Relaxed surfaces of V4O7 (P-1)

Miller indices refer to the conventional cell with roughly a = 5.5 Å, b = 6.8 Å, c = 7.0 Å, alpha = 64.0°, beta = 70.7°, gamma = 75.5°. A slab's termination, or an adsorbate's site, needn't be the most stable one. Unless it was free, the lattice is the bulk crystal's, which may come from another functional.

A (011) slab with CO added as an adsorbate (1 C, 57 O and 32 V atoms, net moment 48 μB), relaxed in r2SCAN+U with the first 26 atoms held:
90
Lattice="4.949 7.2281 0 -6.1568 7.2281 0 0 0 24.8602" pbc="T T F"
O -0.138 1.231 5.999
O -0.728 8.355 6.091
O 2.143 9.15 6.168
O -3.398 9.083 6.27
V 0.4 9.572 6.521
V 0.966 2.407 6.587
O 1.93 4.125 6.647
O 1.213 11.476 6.599
O -0.521 3.763 6.808
O -1.188 10.868 6.8
V 3.332 7.584 6.865
V -2.255 7.562 6.966
V -0.057 12.554 7.33
V 0.533 5.306 7.36
O 1.6 6.764 7.429
V -2.178 3.234 7.507
V -2.719 10.432 7.455
O -1.725 13.396 7.477
O -3.963 6.822 7.591
O -1.165 6.168 7.697
O 0.84 9.539 8.35
O 1.296 2.271 8.412
O 3.277 8.694 8.49
O -2.299 8.777 8.526
O 0.458 4.895 9.137
O -0.107 12.032 9.085
O -2.969 11.414 9.081
O -2.292 4.237 9.177
V -4.144 7.901 9.245
V 1.404 7.867 9.211
V -1.814 12.902 9.535
V -1.246 5.685 9.609
O -5.851 7.385 9.838
O -0.301 7.394 9.863
V 1.595 3.522 9.954
V 0.974 10.758 9.958
O 2.71 6.748 10.115
O -2.81 6.789 10.18
V -1.075 1.354 10.355
V -1.694 8.607 10.429
O -0.16 2.769 10.784
O 1.983 9.222 10.767
O -3.542 9.269 10.819
O -0.73 10.007 10.764
O -3.944 4.672 11.594
O 1.573 4.657 11.612
O -1.139 5.438 11.61
O -1.768 12.622 11.55
V 2.537 6.055 11.943
V -3.023 6.089 12.016
O 3.657 7.877 12.189
O -1.86 7.909 12.26
V -0.131 3.915 12.428
V -0.748 11.143 12.417
O -4.41 7.282 12.528
O 1.146 7.265 12.519
V -3.494 8.989 12.833
V 2.091 8.981 12.761
V -1.164 13.988 13.112
O -1.816 3.198 13.194
V -0.559 6.779 13.187
O 0.387 9.771 13.235
O 0.957 2.632 13.287
O -2.341 10.479 13.289
O 3.147 5.886 13.841
O -2.446 5.976 13.882
O -0.453 12.394 13.957
O -0.032 5.101 14.062
O 2.012 8.503 14.675
O -0.138 0.611 14.77
V -1.909 4.221 14.866
O -3.591 8.498 14.899
V -2.593 11.46 14.912
V 0.911 2.101 15.034
O -0.758 7.908 14.954
V 0.312 9.367 15.014
V 3.117 7.117 15.38
V -2.487 7.073 15.512
O 2.036 3.784 15.581
O 1.363 10.904 15.564
O -1.091 10.544 15.729
O -0.377 3.149 15.793
V -0.12 12.259 15.781
V 0.462 5.044 15.958
O -1.923 12.812 16.1
O -1.349 5.521 16.204
O 1.559 6.315 16.223
O -3.987 6.217 16.384
C 0.43 4.514 18.076
O 0.327 4.194 19.149

A (011) slab with CO added as an adsorbate (1 C, 57 O and 32 V atoms, net moment 48 μB), relaxed in r2SCAN+U with the first 26 atoms held:
90
Lattice="4.949 7.2281 0 -6.1568 7.2281 0 0 0 24.8602" pbc="T T F"
O -0.138 1.231 5.999
O -0.728 8.355 6.091
O 2.143 9.15 6.168
O -3.398 9.083 6.27
V 0.4 9.572 6.521
V 0.966 2.407 6.587
O 1.93 4.125 6.647
O 1.213 11.476 6.599
O -0.521 3.763 6.808
O -1.188 10.868 6.8
V 3.332 7.584 6.865
V -2.255 7.562 6.966
V -0.057 12.554 7.33
V 0.533 5.306 7.36
O 1.6 6.764 7.429
V -2.178 3.234 7.507
V -2.719 10.432 7.455
O -1.725 13.396 7.477
O -3.963 6.822 7.591
O -1.165 6.168 7.697
O 0.84 9.539 8.35
O 1.296 2.271 8.412
O 3.277 8.694 8.49
O -2.299 8.777 8.526
O 0.458 4.895 9.137
O -0.107 12.032 9.085
O -2.966 11.414 9.082
O -2.294 4.237 9.177
V -4.145 7.9 9.243
V 1.405 7.869 9.213
V -1.812 12.901 9.541
V -1.249 5.685 9.605
O -5.848 7.382 9.839
O -0.303 7.398 9.862
V 1.596 3.522 9.952
V 0.972 10.758 9.963
O 2.715 6.751 10.118
O -2.814 6.786 10.179
V -1.074 1.345 10.357
V -1.695 8.614 10.425
O -0.16 2.766 10.776
O 1.988 9.225 10.772
O -3.549 9.263 10.814
O -0.733 10.011 10.773
O -3.951 4.672 11.603
O 1.578 4.658 11.607
O -1.138 5.439 11.598
O -1.768 12.623 11.563
V 2.544 6.056 11.949
V -3.028 6.088 12.014
O 3.668 7.875 12.198
O -1.869 7.912 12.253
V -0.129 3.909 12.409
V -0.754 11.148 12.435
O -4.417 7.263 12.548
O 1.15 7.278 12.508
V -3.507 8.984 12.829
V 2.104 8.981 12.763
V -0.553 6.793 13.146
O -1.809 3.206 13.203
O 0.396 9.777 13.237
V -1.169 13.976 13.161
O 0.944 2.625 13.28
O -2.358 10.471 13.271
O 3.129 5.905 13.851
O -2.429 5.967 13.877
O 0.01 5.128 14.014
O -0.526 12.359 14.02
O 2.019 8.504 14.681
O -0.14 0.617 14.804
V -1.934 4.205 14.876
O -0.734 7.89 14.923
O -3.58 8.502 14.886
V -2.565 11.473 14.891
V 0.91 2.117 15.037
V 0.317 9.365 15.007
V 3.092 7.109 15.417
O 2.044 3.811 15.531
V -2.453 7.1 15.474
O 1.36 10.897 15.601
O -1.114 10.49 15.708
O -0.358 3.197 15.787
V 0.455 5.088 15.836
V -0.132 12.241 15.918
O -1.943 12.812 16.135
O -1.303 5.519 16.196
O -3.962 6.243 16.3
O 1.56 6.313 16.294
C -0.238 11.654 18.03
O -0.382 11.292 19.085

A (011) slab with CO added as an adsorbate (1 C, 57 O and 32 V atoms, net moment 48 μB), relaxed in r2SCAN+U with the first 26 atoms held:
90
Lattice="4.949 7.2281 0 -6.1568 7.2281 0 0 0 24.8602" pbc="T T F"
O -0.138 1.231 5.999
O -0.728 8.355 6.091
O 2.143 9.15 6.168
O -3.398 9.083 6.27
V 0.4 9.572 6.521
V 0.966 2.407 6.587
O 1.93 4.125 6.647
O 1.213 11.476 6.599
O -0.521 3.763 6.808
O -1.188 10.868 6.8
V 3.332 7.584 6.865
V -2.255 7.562 6.966
V -0.057 12.554 7.33
V 0.533 5.306 7.36
O 1.6 6.764 7.429
V -2.178 3.234 7.507
V -2.719 10.432 7.455
O -1.725 13.396 7.477
O -3.963 6.822 7.591
O -1.165 6.168 7.697
O 0.84 9.539 8.35
O 1.296 2.271 8.412
O 3.277 8.694 8.49
O -2.299 8.777 8.526
O 0.458 4.895 9.137
O -0.107 12.032 9.085
O -2.967 11.414 9.081
O -2.291 4.238 9.176
V -4.142 7.899 9.246
V 1.404 7.868 9.212
V -1.813 12.902 9.537
V -1.249 5.686 9.611
O -5.849 7.383 9.836
O -0.301 7.396 9.863
V 1.597 3.522 9.952
V 0.975 10.761 9.961
O 2.713 6.751 10.118
O -2.809 6.791 10.187
V -1.074 1.349 10.351
V -1.696 8.61 10.425
O -0.157 2.766 10.779
O 1.989 9.225 10.768
O -3.543 9.269 10.821
O -0.73 10.008 10.761
O -3.939 4.673 11.597
O 1.58 4.657 11.608
O -1.135 5.437 11.606
O -1.767 12.625 11.554
V 2.543 6.054 11.947
V -3.018 6.085 12.036
O 3.664 7.879 12.192
O -1.862 7.918 12.255
V -0.125 3.907 12.412
V -0.748 11.143 12.416
O -4.412 7.275 12.535
O 1.154 7.272 12.515
V -3.493 8.979 12.839
V 2.104 8.98 12.756
V -1.165 13.993 13.129
O -1.809 3.205 13.199
V -0.561 6.802 13.166
O 0.4 9.775 13.227
O 0.959 2.631 13.288
O -2.341 10.471 13.287
O 3.145 5.888 13.849
O -2.426 5.999 13.893
O 0.004 5.127 14.026
O -0.464 12.388 13.961
O 2.024 8.498 14.676
O -0.134 0.613 14.788
V -1.922 4.231 14.856
O -0.735 7.902 14.919
O -3.581 8.495 14.894
V -2.581 11.458 14.911
V 0.908 2.112 15.04
V 0.337 9.37 15.003
V 3.106 7.103 15.406
O 2.046 3.796 15.575
V -2.434 7.145 15.604
O 1.375 10.907 15.558
O -1.078 10.527 15.724
O -0.355 3.197 15.776
V -0.121 12.26 15.784
V 0.457 5.09 15.852
O -1.909 12.806 16.11
O -1.289 5.527 16.214
O 1.581 6.309 16.288
O -3.959 6.195 16.352
C -2.201 8.128 17.479
O -2.059 8.591 18.497

A (011) slab with CO added as an adsorbate (1 C, 57 O and 32 V atoms, net moment 48 μB), relaxed in r2SCAN+U with the first 26 atoms held:
90
Lattice="4.949 7.2281 0 -6.1568 7.2281 0 0 0 24.8602" pbc="T T F"
O -0.138 1.231 5.999
O -0.728 8.355 6.091
O 2.143 9.15 6.168
O -3.398 9.083 6.27
V 0.4 9.572 6.521
V 0.966 2.407 6.587
O 1.93 4.125 6.647
O 1.213 11.476 6.599
O -0.521 3.763 6.808
O -1.188 10.868 6.8
V 3.332 7.584 6.865
V -2.255 7.562 6.966
V -0.057 12.554 7.33
V 0.533 5.306 7.36
O 1.6 6.764 7.429
V -2.178 3.234 7.507
V -2.719 10.432 7.455
O -1.725 13.396 7.477
O -3.963 6.822 7.591
O -1.165 6.168 7.697
O 0.84 9.539 8.35
O 1.296 2.271 8.412
O 3.277 8.694 8.49
O -2.299 8.777 8.526
O 0.458 4.895 9.137
O -0.107 12.032 9.085
O -2.967 11.415 9.081
O -2.292 4.237 9.177
V -4.145 7.9 9.245
V 1.406 7.867 9.214
V -1.814 12.902 9.539
V -1.247 5.686 9.608
O -5.848 7.384 9.839
O -0.302 7.396 9.862
V 1.596 3.523 9.952
V 0.975 10.757 9.96
O 2.714 6.752 10.12
O -2.812 6.79 10.182
V -1.077 1.348 10.353
V -1.695 8.612 10.424
O -0.158 2.767 10.776
O 1.985 9.224 10.771
O -3.541 9.272 10.82
O -0.73 10.009 10.766
O -3.943 4.672 11.597
O 1.581 4.658 11.607
O -1.138 5.442 11.605
O -1.765 12.619 11.555
V -3.028 6.091 12.018
V 2.549 6.05 11.961
O 3.661 7.88 12.187
O -1.862 7.918 12.257
V -0.128 3.908 12.406
V -0.748 11.142 12.42
O -4.407 7.284 12.536
O 1.148 7.267 12.512
V -3.49 8.993 12.835
V 2.097 8.97 12.769
V -1.172 14.003 13.13
O -1.805 3.195 13.198
V -0.559 6.799 13.163
O 0.393 9.769 13.238
O 0.963 2.641 13.282
O -2.337 10.486 13.298
O 3.149 5.923 13.853
O -2.437 5.974 13.884
O -0.006 5.12 14.023
O -0.46 12.398 13.966
O 2.012 8.493 14.679
O -0.137 0.639 14.759
V -1.908 4.207 14.858
O -0.762 7.907 14.949
O -3.587 8.492 14.904
V -2.576 11.506 14.908
V 0.929 2.123 15.034
V 0.323 9.354 15.013
V -2.482 7.072 15.517
V 3.155 7.163 15.511
O 2.054 3.81 15.55
O 1.384 10.896 15.562
O -1.069 10.565 15.743
O -0.343 3.189 15.797
V 0.452 5.083 15.848
V -0.091 12.246 15.78
O -1.902 12.846 16.107
O -1.304 5.517 16.2
O 1.559 6.301 16.262
O -3.967 6.202 16.406
C 3.32 8.242 17.331
O 3.363 8.735 18.344

A (011) slab with CO added as an adsorbate (1 C, 57 O and 32 V atoms, net moment 48 μB), relaxed in r2SCAN+U with the first 26 atoms held:
90
Lattice="4.949 7.2281 0 -6.1568 7.2281 0 0 0 24.8602" pbc="T T F"
O -0.138 1.231 5.999
O -0.728 8.355 6.091
O 2.143 9.15 6.168
O -3.398 9.083 6.27
V 0.4 9.572 6.521
V 0.966 2.407 6.587
O 1.93 4.125 6.647
O 1.213 11.476 6.599
O -0.521 3.763 6.808
O -1.188 10.868 6.8
V 3.332 7.584 6.865
V -2.255 7.562 6.966
V -0.057 12.554 7.33
V 0.533 5.306 7.36
O 1.6 6.764 7.429
V -2.178 3.234 7.507
V -2.719 10.432 7.455
O -1.725 13.396 7.477
O -3.963 6.822 7.591
O -1.165 6.168 7.697
O 0.84 9.539 8.35
O 1.296 2.271 8.412
O 3.277 8.694 8.49
O -2.299 8.777 8.526
O 0.458 4.895 9.137
O -0.107 12.032 9.085
O -2.968 11.414 9.081
O -2.291 4.238 9.176
V -4.143 7.899 9.246
V 1.404 7.868 9.212
V -1.814 12.902 9.537
V -1.249 5.686 9.611
O -5.849 7.383 9.837
O -0.301 7.395 9.863
V 1.596 3.521 9.952
V 0.975 10.761 9.96
O 2.713 6.751 10.117
O -2.81 6.79 10.186
V -1.074 1.349 10.352
V -1.696 8.611 10.425
O -0.158 2.766 10.779
O 1.987 9.225 10.767
O -3.544 9.269 10.821
O -0.73 10.008 10.762
O -3.941 4.673 11.596
O 1.578 4.658 11.608
O -1.135 5.438 11.606
O -1.768 12.624 11.554
V 2.542 6.055 11.947
V -3.019 6.086 12.035
O 3.662 7.878 12.192
O -1.863 7.919 12.255
V -0.126 3.909 12.412
V -0.749 11.143 12.415
O -4.414 7.277 12.534
O 1.152 7.273 12.516
V -3.493 8.98 12.84
V 2.103 8.981 12.757
V -1.165 13.993 13.128
O -1.809 3.206 13.198
V -0.563 6.802 13.167
O 0.4 9.776 13.228
O 0.958 2.635 13.287
O -2.339 10.473 13.29
O 3.144 5.887 13.849
O -2.428 6 13.891
O 0.002 5.126 14.028
O -0.462 12.389 13.96
O 2.021 8.499 14.679
O -0.136 0.615 14.785
V -1.919 4.235 14.855
O -0.738 7.905 14.919
O -3.584 8.493 14.89
V -2.581 11.459 14.913
V 0.908 2.112 15.037
V 0.337 9.372 15.003
V 3.106 7.102 15.407
O 2.046 3.794 15.575
V -2.431 7.146 15.602
O 1.375 10.909 15.554
O -1.078 10.53 15.731
O -0.354 3.197 15.779
V -0.116 12.259 15.782
V 0.456 5.087 15.853
O -1.909 12.81 16.105
O -1.29 5.526 16.214
O 1.579 6.306 16.286
O -3.964 6.199 16.354
C -2.262 8.178 17.459
O -2.212 8.688 18.462

A (011) slab with H2O added as an adsorbate (2 H, 57 O and 32 V atoms, net moment 48 μB), relaxed in r2SCAN+U with the first 26 atoms held:
91
Lattice="4.949 7.2281 0 -6.1568 7.2281 0 0 0 24.8602" pbc="T T F"
O -0.138 1.231 5.999
O -0.728 8.355 6.091
O 2.143 9.15 6.168
O -3.398 9.083 6.27
V 0.4 9.572 6.521
V 0.966 2.407 6.587
O 1.93 4.125 6.647
O 1.213 11.476 6.599
O -0.521 3.763 6.808
O -1.188 10.868 6.8
V 3.332 7.584 6.865
V -2.255 7.562 6.966
V -0.057 12.554 7.33
V 0.533 5.306 7.36
O 1.6 6.764 7.429
V -2.178 3.234 7.507
V -2.719 10.432 7.455
O -1.725 13.396 7.477
O -3.963 6.822 7.591
O -1.165 6.168 7.697
O 0.84 9.539 8.35
O 1.296 2.271 8.412
O 3.277 8.694 8.49
O -2.299 8.777 8.526
O 0.458 4.895 9.137
O -0.107 12.032 9.085
O -2.964 11.415 9.082
O -2.294 4.234 9.174
V -4.157 7.899 9.245
V 1.407 7.87 9.215
V -1.25 5.687 9.599
V -1.806 12.9 9.554
O -5.856 7.388 9.846
V 1.597 3.529 9.949
O -0.302 7.395 9.857
V 0.978 10.752 9.963
O 2.714 6.751 10.121
O -2.82 6.782 10.172
V -1.096 1.35 10.378
V -1.693 8.616 10.411
O -0.156 2.767 10.762
O 1.971 9.223 10.783
O -3.547 9.272 10.81
O -0.722 9.997 10.773
O -3.939 4.669 11.608
O 1.58 4.674 11.6
O -1.145 5.442 11.584
O -1.747 12.622 11.57
V -3.013 6.087 12
V 2.561 6.065 11.951
O -1.879 7.912 12.237
O 3.655 7.872 12.207
V -0.144 3.915 12.373
O -4.41 7.279 12.532
O 1.163 7.273 12.518
V -0.693 11.084 12.461
V -3.499 9.005 12.809
V 2.018 8.997 12.836
V -1.168 14.015 13.126
O -1.786 3.182 13.157
V -0.559 6.855 13.173
O 0.962 2.669 13.26
O 0.4 9.795 13.326
O -2.314 10.472 13.291
O 3.147 5.914 13.867
O -2.412 5.967 13.905
O 0.006 5.158 14.027
O -0.501 12.405 13.985
O 2.029 8.485 14.732
O -0.133 0.656 14.767
V -1.874 4.26 14.79
O -3.608 8.503 14.833
O -0.779 7.891 14.871
V -2.464 11.514 14.887
V 0.919 2.142 15.004
V 3.137 7.111 15.446
V 0.38 9.304 15.356
O 2.111 3.799 15.477
V -2.48 7.182 15.484
O 1.431 11.008 15.483
O -0.325 3.325 15.833
V 0.622 5.016 15.769
O -1.015 10.615 15.795
V -0.024 12.288 15.797
O -1.874 12.878 16.098
O -1.274 5.655 16.323
O 1.619 6.242 16.415
O -3.919 6.255 16.449
H 0.831 7.837 17.138
O 0.581 8.773 17.074
H -1.611 5.299 17.155

A (011) slab with H2O added as an adsorbate (2 H, 57 O and 32 V atoms, net moment 48 μB), relaxed in r2SCAN+U with the first 26 atoms held:
91
Lattice="4.949 7.2281 0 -6.1568 7.2281 0 0 0 24.8602" pbc="T T F"
O -0.138 1.231 5.999
O -0.728 8.355 6.091
O 2.143 9.15 6.168
O -3.398 9.083 6.27
V 0.4 9.572 6.521
V 0.966 2.407 6.587
O 1.93 4.125 6.647
O 1.213 11.476 6.599
O -0.521 3.763 6.808
O -1.188 10.868 6.8
V 3.332 7.584 6.865
V -2.255 7.562 6.966
V -0.057 12.554 7.33
V 0.533 5.306 7.36
O 1.6 6.764 7.429
V -2.178 3.234 7.507
V -2.719 10.432 7.455
O -1.725 13.396 7.477
O -3.963 6.822 7.591
O -1.165 6.168 7.697
O 0.84 9.539 8.35
O 1.296 2.271 8.412
O 3.277 8.694 8.49
O -2.299 8.777 8.526
O 0.458 4.895 9.137
O -0.107 12.032 9.085
O -2.967 11.415 9.081
O -2.292 4.237 9.177
V -4.145 7.901 9.245
V 1.407 7.867 9.214
V -1.814 12.903 9.539
V -1.247 5.686 9.608
O -5.848 7.384 9.839
O -0.302 7.396 9.861
V 1.595 3.523 9.952
V 0.975 10.757 9.96
O 2.715 6.752 10.121
O -2.812 6.79 10.181
V -1.077 1.348 10.355
V -1.693 8.613 10.423
O -0.158 2.767 10.777
O 1.985 9.222 10.769
O -3.541 9.271 10.818
O -0.731 10.011 10.766
O -3.942 4.673 11.595
O 1.58 4.657 11.608
O -1.138 5.442 11.606
O -1.763 12.623 11.557
V 2.548 6.049 11.962
V -3.028 6.093 12.017
O 3.661 7.879 12.19
O -1.861 7.916 12.256
V -0.13 3.91 12.409
V -0.748 11.148 12.42
O -4.409 7.286 12.537
O 1.145 7.263 12.51
V -3.489 8.993 12.829
V 2.098 8.973 12.771
V -1.172 14.003 13.139
O -1.805 3.198 13.201
V -0.558 6.796 13.164
O 0.393 9.774 13.233
O 0.961 2.64 13.281
O -2.34 10.485 13.288
O 3.147 5.911 13.852
O -2.436 5.975 13.886
O -0.01 5.113 14.033
O -0.455 12.397 13.966
O 2.009 8.494 14.667
O -0.121 0.635 14.765
V -1.919 4.214 14.86
O -0.751 7.902 14.948
O -3.577 8.496 14.898
V -2.584 11.493 14.901
V 0.948 2.115 15.026
V 0.321 9.361 15.006
O 2.038 3.811 15.549
V -2.473 7.071 15.515
V 3.139 7.156 15.496
O 1.377 10.893 15.585
O -1.08 10.549 15.72
O -0.362 3.171 15.837
V -0.117 12.259 15.791
V 0.455 5.09 15.859
O -1.902 12.821 16.112
O -1.302 5.515 16.212
O 1.554 6.312 16.289
O -3.954 6.203 16.378
H -1.18 2.059 16.824
O 3.435 8.42 17.179
H 2.661 8.604 17.717

A (011) slab with H2O added as an adsorbate (2 H, 57 O and 32 V atoms, net moment 48 μB), relaxed in r2SCAN+U with the first 26 atoms held:
91
Lattice="4.949 7.2281 0 -6.1568 7.2281 0 0 0 24.8602" pbc="T T F"
O -0.138 1.231 5.999
O -0.728 8.355 6.091
O 2.143 9.15 6.168
O -3.398 9.083 6.27
V 0.4 9.572 6.521
V 0.966 2.407 6.587
O 1.93 4.125 6.647
O 1.213 11.476 6.599
O -0.521 3.763 6.808
O -1.188 10.868 6.8
V 3.332 7.584 6.865
V -2.255 7.562 6.966
V -0.057 12.554 7.33
V 0.533 5.306 7.36
O 1.6 6.764 7.429
V -2.178 3.234 7.507
V -2.719 10.432 7.455
O -1.725 13.396 7.477
O -3.963 6.822 7.591
O -1.165 6.168 7.697
O 0.84 9.539 8.35
O 1.296 2.271 8.412
O 3.277 8.694 8.49
O -2.299 8.777 8.526
O 0.458 4.895 9.137
O -0.107 12.032 9.085
O -2.967 11.414 9.082
O -2.292 4.238 9.176
V -4.142 7.899 9.245
V 1.405 7.868 9.211
V -1.813 12.901 9.539
V -1.249 5.687 9.611
O -5.847 7.382 9.837
O -0.3 7.396 9.863
V 1.597 3.522 9.952
V 0.974 10.761 9.961
O 2.714 6.751 10.118
O -2.811 6.79 10.185
V -1.072 1.348 10.351
V -1.696 8.611 10.425
O -0.158 2.767 10.776
O 1.989 9.226 10.767
O -3.545 9.268 10.82
O -0.731 10.008 10.764
O -3.944 4.673 11.599
O 1.579 4.66 11.606
O -1.135 5.44 11.604
O -1.767 12.622 11.559
V 2.544 6.056 11.949
V -3.021 6.087 12.035
O 3.666 7.878 12.192
O -1.864 7.917 12.255
V -0.128 3.912 12.408
V -0.748 11.139 12.423
O -4.417 7.273 12.534
O 1.154 7.276 12.52
V -3.497 8.982 12.838
V 2.106 8.982 12.752
V -1.167 13.987 13.134
O -1.808 3.208 13.195
V -0.562 6.803 13.166
O 0.408 9.782 13.23
O 0.956 2.641 13.28
O -2.335 10.474 13.297
O 3.142 5.892 13.855
O -2.436 5.994 13.892
O 0 5.126 14.026
O -0.477 12.378 13.985
O 2.033 8.51 14.681
O -0.14 0.617 14.786
V -1.919 4.237 14.85
O -0.724 7.915 14.904
O -3.592 8.495 14.867
V -2.577 11.473 14.915
V 0.903 2.112 15.027
V 0.358 9.365 15.004
V 3.106 7.104 15.418
O 2.056 3.796 15.574
V -2.43 7.152 15.58
O 1.366 10.921 15.564
O -0.35 3.197 15.779
O -1.096 10.511 15.789
V -0.104 12.273 15.809
V 0.447 5.096 15.856
O -1.911 12.816 16.119
O -1.289 5.526 16.212
O 1.578 6.311 16.289
O -3.983 6.228 16.383
H -1.818 9.308 16.854
O -2.075 8.434 17.249
H -2.815 8.587 17.842

A (011) slab (56 O and 32 V atoms, net moment 48 μB), relaxed in r2SCAN+U with the first 26 atoms held:
88
Lattice="4.949 7.2281 0 -6.1568 7.2281 0 0 0 24.8602" pbc="T T F"
O -0.138 1.231 5.999
O -0.728 8.355 6.091
O 2.143 9.15 6.168
O -3.398 9.083 6.27
V 0.4 9.572 6.521
V 0.966 2.407 6.587
O 1.93 4.125 6.647
O 1.213 11.476 6.599
O -0.521 3.763 6.808
O -1.188 10.868 6.8
V 3.332 7.584 6.865
V -2.255 7.562 6.966
V -0.057 12.554 7.33
V 0.533 5.306 7.36
O 1.6 6.764 7.429
V -2.178 3.234 7.507
V -2.719 10.432 7.455
O -1.725 13.396 7.477
O -3.963 6.822 7.591
O -1.165 6.168 7.697
O 0.84 9.539 8.35
O 1.296 2.271 8.412
O 3.277 8.694 8.49
O -2.299 8.777 8.526
O 0.458 4.895 9.137
O -0.107 12.032 9.085
O -2.967 11.414 9.081
O -2.292 4.237 9.177
V -4.145 7.9 9.245
V 1.404 7.868 9.212
V -1.813 12.902 9.537
V -1.248 5.686 9.609
O -5.849 7.384 9.839
O -0.302 7.396 9.863
V 1.596 3.521 9.952
V 0.974 10.758 9.96
O 2.713 6.75 10.117
O -2.812 6.789 10.182
V -1.077 1.349 10.355
V -1.696 8.612 10.427
O -0.158 2.766 10.779
O 1.984 9.224 10.769
O -3.543 9.27 10.819
O -0.731 10.009 10.766
O -3.943 4.671 11.595
O 1.579 4.656 11.608
O -1.136 5.442 11.605
O -1.766 12.622 11.555
V 2.544 6.053 11.948
V -3.024 6.088 12.018
O 3.66 7.876 12.192
O -1.864 7.916 12.257
V -0.126 3.907 12.414
V -0.748 11.143 12.422
O -4.408 7.281 12.535
O 1.15 7.269 12.512
V -3.495 8.991 12.837
V 2.096 8.98 12.765
V -1.164 13.993 13.128
O -1.809 3.2 13.197
V -0.557 6.797 13.162
O 0.389 9.77 13.237
O 0.955 2.634 13.29
O -2.341 10.479 13.294
O 3.146 5.889 13.848
O -2.43 5.971 13.884
O 0.006 5.125 14.024
O -0.45 12.395 13.962
O 2.012 8.497 14.677
O -0.14 0.617 14.783
V -1.922 4.204 14.866
O -0.753 7.902 14.946
O -3.585 8.496 14.898
V -2.589 11.463 14.92
V 0.905 2.111 15.044
V 0.315 9.358 15.014
V 3.104 7.104 15.408
V -2.484 7.08 15.51
O 2.037 3.797 15.573
O 1.37 10.901 15.564
O -1.08 10.542 15.731
O -0.364 3.188 15.778
V -0.115 12.257 15.786
V 0.448 5.091 15.853
O -1.911 12.813 16.102
O -1.298 5.514 16.205
O 1.574 6.309 16.279
O -3.965 6.205 16.379
